Relaxed structures from a DFT study of Ru(PF3) adsorbed on Ru/Si-terminated CsCl-type RuSi(110)

They can include metastable forms and reference structures, such as a clean host or a free molecule. Learned potentials proposed many of the starting structures, and made any amorphous part.

A slab (F3PRu33Si32), relaxed in rev-vdW-DF2 with the first 32 atoms held:
69
Lattice="10.1525 0 0 -3.3842 9.5719 0 0 0 25" pbc="T T F"
Ru 0.846 1.196 6
Si 3.384 1.196 6
Ru 5.922 1.196 6
Si 8.46 1.196 6
Si 0 3.59 6
Ru 2.538 3.59 6
Si 5.076 3.59 6
Ru 7.614 3.59 6
Ru -0.846 5.982 6
Si 1.692 5.982 6
Ru 4.23 5.982 6
Si 6.768 5.982 6
Si -1.692 8.375 6
Ru 0.846 8.375 6
Si 3.384 8.375 6
Ru 5.922 8.375 6
Si 0 0 8.072
Ru 2.538 0 8.072
Si 5.076 0 8.072
Ru 7.614 0 8.072
Ru -0.846 2.393 8.072
Si 1.692 2.393 8.072
Ru 4.23 2.393 8.072
Si 6.768 2.393 8.072
Si -1.692 4.786 8.072
Ru 0.846 4.786 8.072
Si 3.384 4.786 8.072
Ru 5.922 4.786 8.072
Ru -2.538 7.179 8.072
Si 0 7.179 8.072
Ru 2.538 7.179 8.072
Si 5.076 7.179 8.072
Ru 0.844 1.194 10.08
Ru 5.921 1.198 10.083
Ru 2.561 3.574 10.063
Ru 7.618 3.595 10.099
Ru -0.851 5.987 10.118
Ru 4.232 5.986 10.08
Ru 0.843 8.371 10.099
Ru 5.91 8.385 10.078
Si 3.388 1.199 10.172
Si 8.456 1.199 10.173
Si 0.012 3.593 10.207
Si 5.075 3.586 10.172
Si 1.693 5.969 10.207
Si 6.766 5.997 10.206
Si -1.707 8.373 10.206
Si 3.38 8.379 10.173
Ru 7.601 0.009 12.122
Ru 2.54 0.05 12.119
Ru 4.249 2.38 12.126
Ru 9.301 2.354 12.126
Ru 0.918 4.734 12.145
Ru 5.875 4.767 12.119
Ru 2.573 7.197 12.126
Si 5.102 7.196 12.225
Ru 7.554 7.221 12.155
Si 6.76 9.542 12.225
Si 5.093 0.019 12.298
Si 1.694 2.423 12.263
Si 6.756 2.37 12.298
Si 8.325 4.604 12.304
Si 3.356 4.774 12.263
Si 0.125 7.367 12.302
Ru -0.825 5.968 13.82
P -2.145 6.894 15.341
F 6.471 6.514 15.459
F -2.313 8.468 15.461
F -1.778 6.635 16.868

A slab (F3PRu33Si32), relaxed in rev-vdW-DF2 with the first 32 atoms held:
69
Lattice="10.1525 0 0 -3.3842 9.5719 0 0 0 25" pbc="T T F"
Ru 0.846 1.196 6
Si 3.384 1.196 6
Ru 5.922 1.196 6
Si 8.46 1.196 6
Si 0 3.59 6
Ru 2.538 3.59 6
Si 5.076 3.59 6
Ru 7.614 3.59 6
Ru -0.846 5.982 6
Si 1.692 5.982 6
Ru 4.23 5.982 6
Si 6.768 5.982 6
Si -1.692 8.375 6
Ru 0.846 8.375 6
Si 3.384 8.375 6
Ru 5.922 8.375 6
Si 0 0 8.072
Ru 2.538 0 8.072
Si 5.076 0 8.072
Ru 7.614 0 8.072
Ru -0.846 2.393 8.072
Si 1.692 2.393 8.072
Ru 4.23 2.393 8.072
Si 6.768 2.393 8.072
Si -1.692 4.786 8.072
Ru 0.846 4.786 8.072
Si 3.384 4.786 8.072
Ru 5.922 4.786 8.072
Ru -2.538 7.179 8.072
Si 0 7.179 8.072
Ru 2.538 7.179 8.072
Si 5.076 7.179 8.072
Ru 0.847 1.185 10.095
Ru 5.952 1.174 10.119
Ru 2.532 3.59 10.071
Ru 7.603 3.588 10.078
Ru -0.832 5.979 10.068
Ru 4.24 5.986 10.093
Ru 0.849 8.382 10.089
Ru 5.879 8.405 10.141
Si 3.376 1.197 10.174
Si 8.468 1.209 10.191
Si 0.007 3.6 10.164
Si 5.066 3.588 10.173
Si 1.692 5.975 10.168
Si 6.761 5.96 10.169
Si -1.684 8.363 10.21
Si 3.38 8.361 10.202
Ru 2.568 0.007 12.136
Ru 4.197 2.404 12.107
Ru -0.847 2.452 12.102
Ru 5.91 4.749 12.124
Ru 0.849 4.786 12.115
Ru 2.521 7.143 12.111
Ru 7.605 7.114 12.112
Si 5.048 0.014 12.223
Si 6.752 2.403 12.238
Ru 7.485 0.069 12.316
Si 0.112 0.208 12.258
Si 1.705 2.429 12.329
Si -1.691 4.833 12.261
Si 3.366 4.766 12.302
Si 5.009 7.05 12.329
Si -0.053 7.162 12.263
Ru 6.125 8.402 13.854
P 3.97 9.332 14.542
F 6.413 0.846 15.246
F 3.232 8.075 15.174
F 5.118 9.529 15.721

A slab (F3PRu33Si32), relaxed in rev-vdW-DF2 with the first 32 atoms held:
69
Lattice="10.1525 0 0 -3.3842 9.5719 0 0 0 25" pbc="T T F"
Ru 0.846 1.196 6
Si 3.384 1.196 6
Ru 5.922 1.196 6
Si 8.46 1.196 6
Si 0 3.59 6
Ru 2.538 3.59 6
Si 5.076 3.59 6
Ru 7.614 3.59 6
Ru -0.846 5.982 6
Si 1.692 5.982 6
Ru 4.23 5.982 6
Si 6.768 5.982 6
Si -1.692 8.375 6
Ru 0.846 8.375 6
Si 3.384 8.375 6
Ru 5.922 8.375 6
Si 0 0 8.072
Ru 2.538 0 8.072
Si 5.076 0 8.072
Ru 7.614 0 8.072
Ru -0.846 2.393 8.072
Si 1.692 2.393 8.072
Ru 4.23 2.393 8.072
Si 6.768 2.393 8.072
Si -1.692 4.786 8.072
Ru 0.846 4.786 8.072
Si 3.384 4.786 8.072
Ru 5.922 4.786 8.072
Ru -2.538 7.179 8.072
Si 0 7.179 8.072
Ru 2.538 7.179 8.072
Si 5.076 7.179 8.072
Ru 0.824 1.212 10.063
Ru 5.92 1.192 10.098
Ru 2.54 3.592 10.08
Ru 7.616 3.59 10.083
Ru -0.841 5.988 10.099
Ru 4.242 5.973 10.078
Ru 0.852 8.373 10.117
Ru 5.921 8.372 10.08
Si 3.372 1.192 10.207
Si 8.462 1.2 10.172
Si -0.004 3.587 10.172
Si 5.081 3.586 10.173
Si 1.706 5.986 10.207
Si 6.773 5.979 10.173
Si -1.692 8.388 10.207
Si 3.386 8.36 10.206
Ru 7.663 0.018 12.119
Ru 2.466 0.05 12.147
Ru 4.237 2.431 12.126
Ru 9.287 2.406 12.126
Ru 0.844 4.733 12.119
Ru 5.934 4.777 12.122
Ru 7.579 7.16 12.126
Si 3.391 4.816 12.225
Ru 2.596 7.138 12.156
Si 5.05 7.162 12.225
Si 0.028 0.011 12.263
Si 5.215 0.183 12.303
Si 1.691 2.361 12.263
Si 6.781 2.416 12.3
Si 8.443 4.765 12.3
Si -0.129 6.983 12.307
Ru 0.824 8.389 13.815
P 2.118 7.449 15.353
F 2.238 5.873 15.495
F 3.664 7.784 15.477
F 1.746 7.74 16.873

A slab (F3PRu33Si32), relaxed in rev-vdW-DF2 with the first 32 atoms held:
69
Lattice="10.1525 0 0 -3.3842 9.5719 0 0 0 25" pbc="T T F"
Ru 0.846 1.196 6
Si 3.384 1.196 6
Ru 5.922 1.196 6
Si 8.46 1.196 6
Si 0 3.59 6
Ru 2.538 3.59 6
Si 5.076 3.59 6
Ru 7.614 3.59 6
Ru -0.846 5.982 6
Si 1.692 5.982 6
Ru 4.23 5.982 6
Si 6.768 5.982 6
Si -1.692 8.375 6
Ru 0.846 8.375 6
Si 3.384 8.375 6
Ru 5.922 8.375 6
Si 0 0 8.072
Ru 2.538 0 8.072
Si 5.076 0 8.072
Ru 7.614 0 8.072
Ru -0.846 2.393 8.072
Si 1.692 2.393 8.072
Ru 4.23 2.393 8.072
Si 6.768 2.393 8.072
Si -1.692 4.786 8.072
Ru 0.846 4.786 8.072
Si 3.384 4.786 8.072
Ru 5.922 4.786 8.072
Ru -2.538 7.179 8.072
Si 0 7.179 8.072
Ru 2.538 7.179 8.072
Si 5.076 7.179 8.072
Ru 0.852 1.205 10.099
Ru 5.946 1.183 10.063
Ru 2.535 3.597 10.118
Ru 7.617 3.594 10.08
Ru -0.858 5.993 10.078
Ru 4.229 5.981 10.099
Ru 0.845 8.374 10.08
Ru 5.923 8.379 10.083
Si 3.396 1.2 10.206
Si 8.46 1.192 10.172
Si -0.002 3.604 10.207
Si 5.077 3.576 10.207
Si 1.677 5.98 10.206
Si 6.764 5.986 10.173
Si -1.697 8.378 10.173
Si 3.387 8.377 10.173
Ru 4.3 2.338 12.145
Ru 9.258 2.372 12.119
Ru 5.956 4.802 12.127
Ru 2.539 7.228 12.12
Ru 7.6 7.186 12.122
Ru -0.852 9.531 12.126
Ru 4.248 9.557 12.125
Si -1.667 4.803 12.225
Ru 0.785 4.827 12.155
Si -0.009 7.148 12.226
Si 5.078 0.028 12.263
Si 1.555 2.207 12.311
Si 6.737 2.38 12.264
Si 3.507 4.971 12.296
Si 5.092 7.197 12.298
Si 6.755 9.548 12.299
Ru 2.559 3.575 13.819
P 1.218 4.467 15.342
F -0.314 4.062 15.443
F 1.025 6.036 15.481
F 1.577 4.191 16.869

A slab (F3PRu33Si32), relaxed in rev-vdW-DF2 with the first 32 atoms held:
69
Lattice="10.1525 0 0 -3.3842 9.5719 0 0 0 25" pbc="T T F"
Ru 0.846 1.196 6
Si 3.384 1.196 6
Ru 5.922 1.196 6
Si 8.46 1.196 6
Si 0 3.59 6
Ru 2.538 3.59 6
Si 5.076 3.59 6
Ru 7.614 3.59 6
Ru -0.846 5.982 6
Si 1.692 5.982 6
Ru 4.23 5.982 6
Si 6.768 5.982 6
Si -1.692 8.375 6
Ru 0.846 8.375 6
Si 3.384 8.375 6
Ru 5.922 8.375 6
Si 0 0 8.072
Ru 2.538 0 8.072
Si 5.076 0 8.072
Ru 7.614 0 8.072
Ru -0.846 2.393 8.072
Si 1.692 2.393 8.072
Ru 4.23 2.393 8.072
Si 6.768 2.393 8.072
Si -1.692 4.786 8.072
Ru 0.846 4.786 8.072
Si 3.384 4.786 8.072
Ru 5.922 4.786 8.072
Ru -2.538 7.179 8.072
Si 0 7.179 8.072
Ru 2.538 7.179 8.072
Si 5.076 7.179 8.072
Ru 0.855 1.185 10.068
Ru 5.934 1.2 10.095
Ru 2.535 3.602 10.078
Ru 7.572 3.621 10.142
Ru -0.845 5.972 10.093
Ru 4.262 5.962 10.119
Ru 0.844 8.381 10.071
Ru 5.918 8.37 10.089
Si 3.376 1.187 10.164
Si 8.475 1.192 10.21
Si 0.019 3.603 10.169
Si 5.068 3.578 10.191
Si 1.69 5.993 10.173
Si 6.781 5.991 10.202
Si -1.685 8.378 10.167
Si 3.381 8.383 10.174
Ru -0.788 2.423 12.112
Ru 4.174 2.373 12.102
Ru 0.876 4.81 12.125
Ru -2.511 7.207 12.111
Ru 2.516 7.206 12.107
Ru 4.234 9.541 12.136
Ru -0.846 9.568 12.115
Si 3.368 4.797 12.237
Si 5.054 7.201 12.223
Si -0.002 0.056 12.263
Si 6.609 2.217 12.259
Si 1.648 2.376 12.262
Si -1.593 4.892 12.328
Ru 5.813 4.885 12.319
Si 0.013 7.202 12.302
Si 1.662 9.547 12.329
Ru 7.656 3.391 13.854
P 6.054 5.111 14.544
F 4.715 5.63 15.249
F 6.991 6.227 15.177
F 6.255 3.962 15.722
